Relaxed structures from a DFT study of an O vacancy holding one H in amorphous InGaZnO4 (cooled at 3 K/ps)

They can include metastable forms and reference structures, such as a clean host or a free molecule. Learned potentials proposed many of the starting structures, and made any amorphous part.

A periodic cell (Ga24HIn24O95Zn24, charge +1), relaxed in r2SCAN:
168
Lattice="12.7998 0 0 0 12.7998 0 0 0 12.7998" pbc="T T T"
In 1.544 2.417 0.071
O 7.095 11.388 0.092
O 4.113 6.426 0.3
O 6.453 8.686 0.388
O 1.643 11.699 0.396
H 11.434 7.602 0.736
O 9.657 10.356 0.677
In 10.017 6.418 0.838
O 11.532 12.261 0.791
O 4.55 3.484 0.871
O 1.821 4.666 0.868
Ga 3.505 8.077 0.946
O 1.68 8.152 1.08
O 12.539 2.011 1.172
O 9.033 4.567 1.208
O 4.616 10.79 1.213
In 3.327 12.511 1.274
Ga 3.634 4.992 1.357
O 11.692 5.002 1.359
O 5.256 0.571 1.456
O 12.46 9.685 1.491
Ga 0.229 11.46 1.518
Zn 9.505 12.294 1.655
O 2.433 1.541 1.77
In 10.755 3.193 1.832
O 6.497 6.2 1.828
Ga 6.284 11.775 1.756
O 9.86 1.343 2.116
Ga 5.268 2.292 2.091
Ga 0.523 5.096 2.208
Ga 7.551 4.787 2.276
O 6.986 3.002 2.404
O 8.985 7.827 2.377
Zn 6.763 8.328 2.357
In 10.483 9.305 2.442
O 4.347 8.196 2.593
O 7.686 12.713 2.623
Ga 0.773 8.586 2.702
In 0.833 1.481 3.103
O 0.487 6.707 3.09
O 6.464 10.368 3.064
O 3.48 5.187 3.159
O 9.995 11.142 3.289
O 0.348 12.071 3.26
O 0.676 3.725 3.442
In 4.251 10.113 3.432
O 3.278 11.965 3.472
In 8.478 1.787 3.618
O 4.611 2.561 3.778
O 1.991 9.472 3.832
O 11.968 8.803 3.875
O 10.108 3.303 3.999
O 7.844 5.068 4.072
In 4.677 6.629 4.08
Zn 2.691 3.613 4.16
Zn 8.475 7.028 4.231
In 8.013 11.38 4.193
O 6.524 7.718 4.319
Zn 3.955 0.769 4.391
Zn 6.176 3.753 4.41
In 11.185 12.433 4.425
O 10.379 6.346 4.468
Ga 12.006 7.052 4.474
O 12.167 1.393 4.577
O 2.234 1.705 4.733
Zn 11.98 3.229 4.819
In 1.51 11.335 5.01
O 9.161 0.21 5.071
O 7.256 2.399 5.213
O 8.261 9.799 5.44
In 9.501 4.701 5.457
O 5.366 5.144 5.46
Zn 1.886 8.336 5.489
O 4.716 10.052 5.543
O 5.527 12.789 5.556
O 3.446 7.273 5.717
O 0.437 7.045 5.853
In 6.404 8.932 6.033
O 12.235 11.532 5.992
O 2.203 4.164 6.064
O 12 4.517 6.2
Ga 6.006 1.605 6.34
Ga 0.864 5.351 6.431
O 8.463 6.46 6.361
O 2.815 12.375 6.397
Zn 4.097 4.262 6.628
O 1.449 9.853 6.602
Ga 4.486 11.596 6.561
Zn 6.664 5.843 6.723
In 2.316 1.694 6.84
O 4.39 2.375 6.787
Zn 8.728 0.572 6.89
Zn 12.278 9.742 7.014
Ga 9.033 10.01 7.117
O 10.488 8.977 7.321
O 9.56 4.057 7.525
Ga 3.884 7.258 7.481
O 5.718 7.507 7.461
Zn 9.739 7.194 7.619
Zn 12.058 12.656 7.612
O 7.218 1.459 7.696
O 0.525 1.224 7.83
O 8.628 11.63 7.808
O 7.465 9.346 7.925
Zn 11.572 4.774 8.112
O 3.86 5.495 8.133
O 10.218 0.984 8.178
O 0.743 5.57 8.31
O 4.992 11.11 8.282
O 6.456 4.821 8.374
Zn 1.933 9.872 8.547
Ga 9.933 2.672 8.726
Zn 8.271 4.881 8.838
O 3.128 8.275 8.802
O 2.368 2.78 8.927
O 11.003 6.427 8.911
O 0.14 9.044 8.854
O 11.429 11.361 8.895
Zn 6.862 11.009 8.961
Zn 2.245 4.736 9.07
O 8.506 6.802 9.343
Zn 0.038 7.167 9.346
In 6.765 7.965 9.326
O 4.65 0.823 9.365
O 11.512 3.304 9.47
In 6.674 1.847 9.597
Ga 5.071 5.105 9.591
In 9.603 12.23 9.628
In 0.463 2.125 9.692
Ga 4.078 11.903 9.724
O 2.33 11.353 9.797
O 8.528 3.103 9.893
Ga 11.555 9.778 9.891
Ga 3.64 2.141 10.118
O 7.465 12.544 10.068
O 5.097 3.329 10.191
O 5.488 6.758 10.492
O 3.228 5.315 10.646
Ga 9.952 6.887 10.572
In 3.348 7.447 10.717
O 6.638 9.614 10.658
O 9.751 10.292 10.71
O 11.349 8.108 10.888
O 1.193 7.161 11.145
O 0.702 3.701 11.305
Zn 1.158 11.881 11.277
O 0.211 0.888 11.362
Zn 11.639 4.078 11.418
O 4.932 11.692 11.374
O 10.234 0.042 11.532
O 12.45 10.451 11.506
O 10.216 5.328 11.571
O 3.002 1.587 11.691
Ga 6.545 12.665 11.691
O 6.716 1.696 11.764
Zn 1.619 5.362 11.823
O 6.922 4.688 11.949
In 8.726 3.712 11.958
Zn 5.597 3.263 12.125
O 8.726 7.407 12.095
O 3.815 8.934 12.098
In 8.243 9.486 12.135
Ga 10.777 11.154 12.179
Ga 5.322 10.045 12.287
O 10.527 2.716 12.397
In 0.092 8.49 12.418
Ga 11.5 1.083 12.531
In 6.376 6.614 12.558

A periodic cell (Ga24HIn24O95Zn24, charge +1), relaxed in HSE06:
168
Lattice="12.7998 0 0 0 12.7998 0 0 0 12.7998" pbc="T T T"
In 1.531 2.41 0.07
O 7.073 11.376 0.088
O 4.115 6.416 0.324
O 6.466 8.674 0.377
O 1.642 11.712 0.412
H 11.447 7.598 0.748
O 9.653 10.359 0.671
In 10.02 6.425 0.84
O 11.526 12.27 0.792
O 4.562 3.482 0.879
O 1.824 4.662 0.874
Ga 3.503 8.068 0.953
O 1.682 8.173 1.075
O 12.527 2.018 1.159
O 9.035 4.58 1.203
O 4.614 10.791 1.214
In 3.316 12.495 1.321
Ga 3.634 4.978 1.369
O 11.678 4.994 1.376
O 5.237 0.564 1.497
O 12.458 9.69 1.481
Ga 0.221 11.465 1.519
Zn 9.516 12.315 1.658
O 2.403 1.523 1.763
In 10.741 3.194 1.821
O 6.526 6.209 1.819
Ga 6.281 11.777 1.754
O 9.822 1.375 2.107
Ga 5.266 2.291 2.102
Ga 0.516 5.087 2.201
Ga 7.561 4.79 2.278
O 6.975 3.015 2.429
O 9.012 7.83 2.381
Zn 6.77 8.315 2.355
In 10.489 9.313 2.425
O 4.338 8.199 2.602
O 7.692 12.705 2.62
Ga 0.768 8.586 2.694
In 0.823 1.481 3.1
O 0.479 6.705 3.067
O 6.465 10.371 3.058
O 3.496 5.194 3.165
O 10.01 11.145 3.284
O 0.351 12.066 3.262
O 0.675 3.721 3.434
In 4.268 10.11 3.434
O 3.281 11.944 3.479
In 8.477 1.786 3.632
O 4.59 2.558 3.777
O 11.96 8.791 3.847
O 1.978 9.468 3.832
O 10.092 3.309 4.007
O 7.852 5.069 4.07
In 4.666 6.637 4.097
Zn 2.681 3.612 4.163
Zn 8.483 7.017 4.23
In 8.031 11.372 4.168
O 6.517 7.714 4.329
Zn 3.937 0.768 4.401
Zn 6.174 3.747 4.405
In 11.186 12.426 4.435
O 12.133 1.395 4.526
O 10.386 6.342 4.496
Ga 12.008 7.049 4.453
O 2.209 1.697 4.741
Zn 11.97 3.232 4.804
In 1.503 11.318 5.006
O 9.158 0.198 5.07
O 7.239 2.379 5.21
O 8.235 9.823 5.442
In 9.502 4.703 5.46
O 5.363 5.141 5.453
Zn 1.877 8.332 5.488
O 4.73 10.059 5.535
O 5.501 0 5.566
O 3.458 7.296 5.726
O 0.441 7.026 5.822
In 6.399 8.935 6.029
O 12.239 11.553 5.994
O 2.206 4.179 6.057
O 12.01 4.495 6.209
Ga 5.991 1.602 6.348
Ga 0.858 5.346 6.427
O 8.47 6.434 6.373
O 2.804 12.363 6.382
Zn 4.093 4.261 6.626
O 1.433 9.853 6.598
Ga 4.476 11.594 6.554
Zn 6.655 5.852 6.715
In 2.313 1.677 6.837
O 4.372 2.368 6.785
Zn 8.716 0.562 6.899
Zn 12.262 9.762 7.028
Ga 9.017 10.01 7.111
O 10.473 8.981 7.287
O 9.571 4.044 7.524
Ga 3.896 7.263 7.486
O 5.723 7.519 7.463
Zn 9.747 7.201 7.621
Zn 12.059 12.668 7.626
O 7.202 1.463 7.703
O 8.632 11.622 7.819
O 0.546 1.22 7.851
O 7.458 9.339 7.915
Zn 11.579 4.771 8.115
O 3.873 5.502 8.13
O 10.204 0.982 8.192
O 0.748 5.58 8.302
O 4.987 11.127 8.274
O 6.464 4.849 8.379
Zn 1.929 9.87 8.544
Ga 9.935 2.67 8.737
Zn 8.282 4.886 8.816
O 3.135 8.275 8.803
O 2.369 2.79 8.927
O 11.007 6.425 8.915
O 0.135 9.051 8.857
O 11.425 11.351 8.89
Zn 6.858 10.996 8.963
Zn 2.257 4.747 9.055
Zn 0.037 7.172 9.35
In 6.781 7.956 9.324
O 4.649 0.827 9.386
O 8.519 6.81 9.351
O 11.524 3.291 9.465
In 6.678 1.837 9.606
Ga 5.079 5.116 9.589
In 9.608 12.217 9.628
In 0.483 2.135 9.7
Ga 4.075 11.905 9.72
O 2.332 11.356 9.798
O 8.53 3.108 9.901
Ga 11.568 9.786 9.908
Ga 3.646 2.159 10.112
O 7.476 12.535 10.065
O 5.104 3.34 10.186
O 5.497 6.763 10.494
O 3.234 5.341 10.634
Ga 9.967 6.894 10.577
In 3.351 7.459 10.708
O 6.67 9.595 10.652
O 9.766 10.289 10.717
O 11.37 8.108 10.89
O 1.208 7.171 11.155
O 0.705 3.707 11.31
Zn 1.168 11.889 11.288
O 0.206 0.896 11.353
Zn 11.637 4.058 11.41
O 4.942 11.659 11.351
O 10.246 0.034 11.522
O 12.454 10.453 11.518
O 10.23 5.333 11.568
O 2.979 1.624 11.673
O 6.679 1.665 11.748
Ga 6.538 12.64 11.671
Zn 1.64 5.361 11.823
In 8.744 3.759 11.944
O 6.927 4.691 11.971
Zn 5.606 3.258 12.124
O 8.766 7.417 12.1
O 3.839 8.909 12.106
In 8.254 9.473 12.13
Ga 10.778 11.155 12.182
Ga 5.334 10.038 12.3
O 10.51 2.716 12.389
In 0.102 8.493 12.416
Ga 11.497 1.088 12.519
In 6.345 6.606 12.566

A periodic cell (Ga24HIn24O95Zn24, charge -1), relaxed in r2SCAN:
168
Lattice="12.7998 0 0 0 12.7998 0 0 0 12.7998" pbc="T T T"
In 1.527 2.478 0.062
O 7.005 11.444 0.117
H 12.38 6.842 0.19
O 4.197 6.479 0.322
O 6.408 8.771 0.428
O 1.598 11.737 0.385
O 9.619 10.358 0.604
O 11.528 12.249 0.73
O 1.863 4.691 0.83
O 4.583 3.541 0.892
Ga 3.585 8.143 0.949
In 10.412 6.398 0.963
O 1.783 8.236 1.089
O 12.539 1.975 1.151
O 9.117 4.525 1.209
O 4.533 10.819 1.21
Ga 3.66 5.052 1.343
In 3.291 12.532 1.273
O 11.793 4.82 1.388
O 12.449 9.62 1.391
Ga 0.18 11.402 1.493
O 5.239 0.601 1.553
Zn 9.549 12.226 1.621
O 2.439 1.58 1.751
In 10.718 3.115 1.846
O 6.697 6.312 1.805
Ga 6.22 11.786 1.819
O 9.828 1.282 2.103
Ga 5.286 2.35 2.111
Ga 0.606 5.055 2.218
Ga 7.65 4.827 2.265
In 10.427 9.044 2.281
O 7.008 3.037 2.436
Zn 6.626 8.408 2.441
O 4.386 8.214 2.626
O 7.758 12.531 2.623
Ga 0.781 8.579 2.652
O 0.502 6.684 3.043
In 0.846 1.452 3.081
O 3.452 5.229 3.146
O 8.51 8.748 3.124
O 6.242 10.436 3.151
O 10.194 11.045 3.157
O 0.345 12.052 3.218
O 0.737 3.692 3.452
In 4.143 10.121 3.504
O 3.202 11.993 3.498
In 8.441 1.617 3.633
O 4.591 2.616 3.787
O 11.986 8.785 3.796
O 1.971 9.467 3.846
In 8.207 10.882 3.91
O 10.075 3.251 4
O 7.825 5.146 4.069
Zn 2.723 3.595 4.151
In 4.587 6.649 4.165
O 10.344 6.377 4.306
Zn 3.953 0.797 4.367
Zn 6.239 3.789 4.411
Ga 11.994 7.048 4.404
Zn 8.358 7.212 4.371
In 11.169 12.405 4.375
O 12.156 1.376 4.518
O 6.331 7.744 4.546
O 2.226 1.679 4.733
Zn 11.964 3.198 4.8
O 9.173 0.077 5.027
In 1.473 11.367 5.018
O 7.214 2.33 5.179
In 9.507 4.749 5.36
O 5.358 5.134 5.47
Zn 1.816 8.353 5.513
O 5.366 0.046 5.606
O 4.526 10.076 5.647
O 8.038 9.945 5.673
O 0.391 7.026 5.813
O 3.341 7.239 5.786
O 2.213 4.152 6.048
O 12.227 11.585 5.982
O 11.993 4.528 6.136
In 6.249 9.039 6.201
O 8.491 6.491 6.3
Ga 5.962 1.621 6.363
Ga 0.873 5.345 6.384
O 2.678 12.394 6.51
O 1.393 9.875 6.601
Ga 4.364 11.654 6.618
Zn 4.104 4.288 6.66
Zn 6.65 5.958 6.694
Zn 8.677 0.517 6.807
In 2.287 1.735 6.838
O 4.362 2.408 6.837
Zn 12.222 9.836 7.033
Ga 8.958 10.05 7.244
O 10.44 9.03 7.31
O 9.563 4.045 7.438
Ga 3.876 7.291 7.523
Zn 9.77 7.215 7.569
O 5.706 7.529 7.569
Zn 12.015 12.728 7.586
O 7.215 1.473 7.685
O 0.454 1.331 7.797
O 8.543 11.683 7.888
Zn 11.552 4.796 8.049
O 10.191 1.001 8.12
O 7.453 9.352 8.111
O 3.829 5.522 8.159
O 6.408 4.79 8.276
O 0.746 5.557 8.256
O 4.94 11.161 8.315
Zn 1.896 9.906 8.542
Ga 9.916 2.686 8.674
Zn 8.227 4.813 8.714
O 3.098 8.328 8.799
O 0.101 9.074 8.832
O 11.394 11.377 8.835
O 2.343 2.819 8.935
O 11.052 6.454 8.87
Zn 6.792 11.039 9.046
Zn 2.226 4.784 9.115
O 8.546 6.688 9.132
Zn 0.063 7.188 9.267
O 4.621 0.873 9.367
O 11.47 3.355 9.448
In 6.916 7.957 9.538
In 6.67 1.861 9.6
Ga 5.09 5.132 9.555
In 9.573 12.296 9.617
In 0.432 2.193 9.679
O 2.288 11.394 9.791
Ga 4.031 11.962 9.753
O 8.527 3.118 9.873
Ga 11.493 9.79 9.856
Ga 3.632 2.208 10.115
O 7.412 12.604 10.125
O 5.11 3.37 10.179
O 5.481 6.754 10.478
Ga 9.876 6.922 10.497
O 3.22 5.322 10.688
In 3.388 7.471 10.697
O 6.483 9.748 10.686
O 9.686 10.373 10.657
O 11.209 8.175 10.858
O 1.253 7.224 10.977
O 0.219 0.923 11.322
O 0.66 3.768 11.295
Zn 1.111 11.881 11.272
Zn 11.595 4.149 11.398
O 4.828 11.815 11.433
O 10.249 0.072 11.496
O 8.283 7.59 11.516
O 12.426 10.447 11.454
O 10.186 5.443 11.61
O 3.019 1.695 11.709
Ga 6.47 12.742 11.737
O 6.684 1.761 11.791
Zn 1.557 5.458 11.812
In 8.74 3.777 11.964
O 6.938 4.735 11.958
Zn 5.59 3.345 12.118
O 3.812 8.967 12.07
In 8.149 9.606 12.101
Ga 10.759 11.153 12.127
Ga 5.274 10.123 12.287
O 10.536 2.736 12.354
In 0.121 8.439 12.355
Ga 11.512 1.095 12.495
In 6.449 6.697 12.554

A periodic cell (Ga24HIn24O95Zn24, charge -1), relaxed in HSE06:
168
Lattice="12.7998 0 0 0 12.7998 0 0 0 12.7998" pbc="T T T"
In 1.517 2.473 0.065
O 7.003 11.449 0.117
H 12.388 6.835 0.194
O 4.21 6.469 0.341
O 6.417 8.772 0.418
O 1.595 11.745 0.404
O 9.616 10.353 0.609
O 11.521 12.257 0.741
O 1.869 4.686 0.835
O 4.585 3.531 0.891
In 10.423 6.395 0.973
Ga 3.586 8.127 0.952
O 12.527 1.981 1.14
O 1.786 8.247 1.086
O 9.122 4.533 1.206
O 4.533 10.825 1.2
Ga 3.666 5.04 1.348
In 3.28 12.513 1.316
O 11.784 4.815 1.401
O 12.451 9.622 1.39
Ga 0.173 11.404 1.499
O 5.223 0.594 1.588
Zn 9.551 12.241 1.638
O 2.413 1.558 1.744
In 10.705 3.114 1.838
O 6.737 6.328 1.787
Ga 6.219 11.788 1.815
O 9.765 1.32 2.071
Ga 5.277 2.348 2.117
Ga 0.604 5.048 2.21
Ga 7.656 4.829 2.261
In 10.428 9.046 2.278
Zn 6.632 8.398 2.434
O 6.986 3.057 2.451
O 4.376 8.214 2.632
Ga 0.782 8.578 2.646
O 7.755 12.516 2.644
O 0.497 6.681 3.023
In 0.838 1.448 3.078
O 3.471 5.235 3.146
O 8.523 8.746 3.138
O 6.238 10.423 3.129
O 10.191 11.051 3.169
O 0.351 12.043 3.227
O 0.741 3.689 3.442
In 4.15 10.114 3.504
O 3.207 11.973 3.501
In 8.444 1.611 3.649
O 4.569 2.61 3.783
O 11.98 8.771 3.776
O 1.964 9.464 3.846
In 8.2 10.852 3.885
O 10.067 3.262 3.997
O 7.833 5.145 4.062
Zn 2.715 3.593 4.151
In 4.577 6.654 4.178
O 10.354 6.365 4.326
Zn 3.935 0.794 4.374
Zn 6.235 3.784 4.4
Ga 11.998 7.041 4.386
Zn 8.361 7.188 4.366
In 11.168 12.395 4.395
O 12.118 1.38 4.453
O 6.327 7.734 4.551
O 2.2 1.67 4.741
Zn 11.959 3.201 4.781
O 9.199 0.111 5.041
In 1.467 11.35 5.018
O 7.197 2.318 5.171
In 9.504 4.746 5.359
O 5.354 5.13 5.461
Zn 1.807 8.349 5.514
O 5.352 0.051 5.61
O 4.537 10.079 5.636
O 7.985 10.012 5.677
O 0.398 7.005 5.784
O 3.353 7.262 5.791
O 2.218 4.164 6.041
O 12.235 11.606 5.99
O 12.008 4.504 6.146
In 6.243 9.036 6.189
O 8.494 6.469 6.305
Ga 5.953 1.617 6.365
Ga 0.87 5.337 6.384
O 2.678 12.381 6.489
O 1.376 9.873 6.599
Ga 4.364 11.649 6.608
Zn 4.103 4.283 6.656
Zn 6.639 5.965 6.686
Zn 8.679 0.518 6.826
In 2.288 1.715 6.836
O 4.348 2.397 6.83
Zn 12.202 9.852 7.047
O 10.415 9.035 7.245
Ga 8.939 10.055 7.227
O 9.573 4.036 7.439
Ga 3.884 7.293 7.525
Zn 9.769 7.224 7.569
O 5.707 7.542 7.562
Zn 12.016 12.735 7.608
O 7.2 1.48 7.691
O 0.484 1.314 7.825
O 8.557 11.679 7.901
Zn 11.559 4.797 8.051
O 7.45 9.346 8.1
O 10.186 1.002 8.152
O 3.843 5.527 8.153
O 6.417 4.812 8.28
O 0.752 5.571 8.25
O 4.938 11.179 8.307
Zn 1.89 9.9 8.544
Ga 9.921 2.691 8.689
Zn 8.238 4.824 8.7
O 3.104 8.326 8.8
O 0.09 9.079 8.836
O 11.389 11.363 8.837
O 2.346 2.829 8.936
O 11.048 6.454 8.87
Zn 6.792 11.034 9.041
Zn 2.238 4.792 9.098
O 8.552 6.704 9.143
Zn 0.056 7.192 9.279
O 4.621 0.88 9.385
O 11.488 3.347 9.442
In 6.924 7.961 9.535
In 6.673 1.857 9.606
Ga 5.1 5.144 9.551
In 9.58 12.282 9.627
In 0.453 2.199 9.69
Ga 4.029 11.967 9.746
O 2.292 11.395 9.794
O 8.53 3.13 9.879
Ga 11.507 9.798 9.883
Ga 3.639 2.225 10.113
O 7.424 12.602 10.118
O 5.115 3.384 10.176
O 5.492 6.763 10.475
Ga 9.881 6.929 10.503
O 3.224 5.352 10.673
In 3.389 7.481 10.689
O 6.509 9.739 10.685
O 9.698 10.37 10.674
O 11.221 8.173 10.86
O 1.259 7.235 10.989
O 0.207 0.926 11.313
O 0.666 3.771 11.302
Zn 1.12 11.887 11.287
Zn 11.597 4.135 11.391
O 4.844 11.788 11.408
O 10.256 0.062 11.497
O 8.294 7.592 11.527
O 12.427 10.445 11.475
O 10.199 5.451 11.61
O 2.986 1.719 11.687
Ga 6.47 12.722 11.717
O 6.653 1.738 11.771
Zn 1.576 5.456 11.812
In 8.759 3.815 11.956
O 6.95 4.737 11.978
Zn 5.605 3.344 12.119
O 3.833 8.944 12.075
In 8.155 9.601 12.104
Ga 10.759 11.152 12.144
O 10.525 2.738 12.342
Ga 5.28 10.116 12.289
In 0.124 8.433 12.366
Ga 11.507 1.098 12.488
In 6.459 6.702 12.549

A periodic cell (Ga24HIn24O95Zn24, charge +1), relaxed in r2SCAN:
168
Lattice="12.7998 0 0 0 12.7998 0 0 0 12.7998" pbc="T T T"
In 1.553 2.426 0.061
O 7.087 11.42 0.094
O 4.226 6.439 0.341
O 6.379 8.751 0.401
O 1.638 11.703 0.359
O 9.639 10.332 0.607
O 11.517 12.218 0.729
O 1.92 4.64 0.846
O 4.64 3.506 0.891
In 10.472 6.343 0.85
Ga 3.528 8.061 0.939
O 12.568 1.924 1.147
O 1.696 8.082 1.066
O 9.211 4.545 1.245
O 11.926 4.801 1.173
O 4.571 10.825 1.197
In 3.323 12.562 1.211
Ga 3.707 4.997 1.353
O 12.486 9.63 1.38
O 5.258 0.596 1.5
Ga 0.219 11.437 1.466
Zn 9.507 12.231 1.628
O 2.455 1.577 1.765
In 10.816 3.1 1.837
O 6.81 6.314 1.778
Ga 6.252 11.794 1.756
Ga 5.364 2.322 2.103
H 8.528 7.582 2.104
Ga 0.639 5.04 2.199
O 10.016 1.206 2.283
Ga 7.701 4.803 2.27
In 10.491 9.195 2.302
O 7.1 3.007 2.358
Zn 6.456 8.455 2.429
O 4.323 8.225 2.613
O 7.719 12.679 2.579
Ga 0.766 8.542 2.667
O 8.556 8.291 2.771
O 0.442 6.656 3.042
In 0.866 1.451 3.099
O 6.325 10.452 3.125
O 3.451 5.214 3.152
O 10.01 11.041 3.232
O 0.308 12.056 3.2
O 0.698 3.686 3.441
In 4.13 10.166 3.448
O 3.189 12.014 3.455
In 8.485 1.753 3.616
O 4.665 2.613 3.771
O 11.96 8.777 3.781
O 1.944 9.461 3.828
O 10.127 3.299 3.99
O 7.82 5.08 4.095
In 8.05 11.295 4.124
Zn 2.719 3.608 4.158
In 4.537 6.649 4.192
Zn 3.974 0.798 4.332
In 11.143 12.47 4.294
Zn 6.217 3.807 4.439
O 10.285 6.393 4.351
Ga 11.944 7.038 4.415
Zn 8.284 7.092 4.436
O 6.329 7.734 4.439
O 12.227 1.366 4.606
O 2.275 1.719 4.716
Zn 11.993 3.194 4.836
O 9.136 0.156 5.039
In 1.425 11.359 5.01
O 7.238 2.371 5.19
In 9.533 4.732 5.425
O 5.327 5.15 5.497
Zn 1.772 8.365 5.522
O 8.147 9.768 5.454
O 5.436 0.016 5.556
O 4.564 10.075 5.567
O 0.356 7.031 5.808
O 3.302 7.256 5.792
O 12.168 11.573 5.916
O 2.178 4.168 6.053
In 6.262 9.01 6.107
O 11.949 4.542 6.167
Ga 5.975 1.614 6.333
Ga 0.835 5.356 6.402
O 8.447 6.458 6.373
O 2.707 12.38 6.437
O 1.352 9.885 6.615
Ga 4.389 11.639 6.564
Zn 4.069 4.256 6.659
Zn 8.693 0.572 6.846
In 2.295 1.702 6.824
O 4.366 2.38 6.805
Zn 6.622 5.879 6.757
Zn 12.185 9.854 7.057
Ga 8.97 10 7.099
O 10.436 8.982 7.294
O 9.562 4.067 7.508
Ga 3.833 7.254 7.528
O 5.663 7.521 7.508
Zn 12.01 12.719 7.52
Zn 9.735 7.202 7.64
O 7.201 1.469 7.68
O 0.472 1.291 7.779
O 8.592 11.636 7.769
O 7.42 9.356 7.952
O 10.201 0.995 8.131
Zn 11.541 4.802 8.11
O 3.835 5.489 8.161
O 0.732 5.551 8.285
O 4.958 11.125 8.258
O 6.432 4.798 8.368
Zn 1.882 9.882 8.543
Ga 9.928 2.678 8.713
Zn 8.252 4.856 8.82
O 3.067 8.281 8.825
O 11.428 11.322 8.774
O 2.367 2.768 8.947
O 11.015 6.462 8.95
O 0.104 9.016 8.87
Zn 6.822 11.024 8.956
Zn 2.225 4.725 9.09
O 8.512 6.77 9.266
Zn 0.056 7.144 9.332
O 4.65 0.828 9.365
In 6.791 7.96 9.371
O 11.493 3.326 9.476
In 6.679 1.855 9.592
Ga 5.065 5.099 9.601
In 9.603 12.222 9.558
In 0.442 2.147 9.658
Ga 4.065 11.912 9.714
O 2.319 11.36 9.774
O 8.538 3.106 9.898
Ga 11.521 9.767 9.868
Ga 3.641 2.132 10.141
O 7.461 12.541 10.053
O 5.092 3.329 10.209
O 5.487 6.749 10.493
Ga 9.903 6.92 10.594
O 6.551 9.657 10.634
O 9.741 10.293 10.634
O 3.224 5.313 10.665
In 3.372 7.438 10.717
O 11.316 8.127 11.008
O 1.198 7.15 11.121
Zn 1.163 11.911 11.239
O 0.221 0.893 11.311
O 0.718 3.699 11.291
O 12.455 10.487 11.433
O 4.896 11.719 11.379
O 10.255 0.028 11.455
Zn 11.658 4.07 11.455
O 10.249 5.365 11.594
O 3.022 1.555 11.72
Ga 6.533 12.667 11.671
O 6.712 1.688 11.753
Zn 1.619 5.362 11.833
O 8.506 7.49 11.854
In 8.776 3.744 11.979
O 6.975 4.69 11.962
Zn 5.647 3.281 12.124
O 3.747 8.947 12.093
In 8.168 9.546 12.088
Ga 10.76 11.136 12.117
In 0.2 8.57 12.332
Ga 5.257 10.06 12.278
O 10.536 2.672 12.405
Ga 11.522 1.045 12.477
In 6.515 6.665 12.53
